Relaxed crystal structures

TlHoTe2 (R-3m), relaxed in r2SCAN:
{"group": "R-3m", "cell": {"a": 4.421, "c": 24.479}, "sites": [["Tl", "3a", 0, 0, 0], ["Ho", "3b", 0, 0, 0.5], ["Te", "6c", 0, 0, 0.2372]]}

KPrTe2 (R-3m), relaxed in r2SCAN:
{"group": "R-3m", "cell": {"a": 4.646, "c": 24.584}, "sites": [["K", "3a", 0, 0, 0], ["Pr", "3b", 0, 0, 0.5], ["Te", "6c", 0, 0, 0.2393]]}
